Relaxed crystal structures

Bi2MgO6 (P42/mnm), relaxed in r2SCAN+rVV10:
{"group": "P4_2/mnm", "cell": {"a": 4.823, "c": 9.75}, "sites": [["Mg", "2a", 0, 0, 0], ["Bi", "4e", 0, 0, 0.3332], ["O", "4f", 0.3029, 0.3029, 0], ["O", "8j", 0.3076, 0.3076, 0.3346]]}

BiAlO4 (I41md), relaxed in r2SCAN+rVV10:
{"group": "I4_1md", "cell": {"a": 6.594, "c": 6.156}, "sites": [["Al", "4a", 0, 0, 0], ["Bi", "4a", 0, 0, 0.5136], ["O", "8b", 0, 0.3007, 0.023], ["O", "8b", 0, 0.3139, 0.4869]]}

LiBiO3 (Pccn), relaxed in r2SCAN+rVV10:
{"group": "Pccn", "cell": {"a": 8.833, "b": 4.898, "c": 10.71}, "sites": [["Li", "8e", 0.7138, 0.0008, 0.0973], ["Bi", "8e", 0.086, -0.0033, 0.1365], ["O", "8e", 0.084, 0.2247, 0.3], ["O", "8e", 0.9064, 0.1956, 0.0417], ["O", "4c", 0.25, 0.25, 0.0505], ["O", "4d", 0.25, 0.75, 0.2218]]}

Bi2MgSnO8 (Imm2), relaxed in r2SCAN+rVV10:
{"group": "Imm2", "cell": {"a": 6.748, "b": 6.868, "c": 6.477}, "sites": [["Mg", "2a", 0, 0, 0], ["Sn", "2b", 0, 0.5, 0.2451], ["Bi", "2a", 0, 0, 0.5093], ["Bi", "2b", 0, 0.5, 0.7651], ["O", "4d", 0, 0.302, 0.0067], ["O", "4d", 0, 0.3118, 0.5009], ["O", "4c", 0.1968, 0, 0.754], ["O", "4c", 0.1905, 0, 0.2531]]}

Bi2MgHfO8 (Imm2), relaxed in r2SCAN+rVV10:
{"group": "Imm2", "cell": {"a": 6.794, "b": 6.857, "c": 6.527}, "sites": [["Mg", "2a", 0, 0, 0], ["Hf", "2b", 0, 0.5, 0.2452], ["Bi", "2a", 0, 0, 0.5142], ["Bi", "2b", 0, 0.5, 0.7672], ["O", "4d", 0, 0.3019, 0.0086], ["O", "4d", 0, 0.311, 0.5068], ["O", "4c", 0.197, 0, 0.7534], ["O", "4c", 0.1908, 0, 0.2577]]}

KBa4Bi3O (I4/mcm), relaxed in r2SCAN+rVV10:
{"group": "I4/mcm", "cell": {"a": 8.984, "c": 16.712}, "sites": [["K", "4c", 0, 0, 0], ["Ba", "16l", 0.1563, 0.6563, 0.1555], ["Bi", "4a", 0, 0, 0.25], ["Bi", "8h", 0.3794, 0.8794, 0], ["O", "4b", 0, 0.5, 0.25]]}
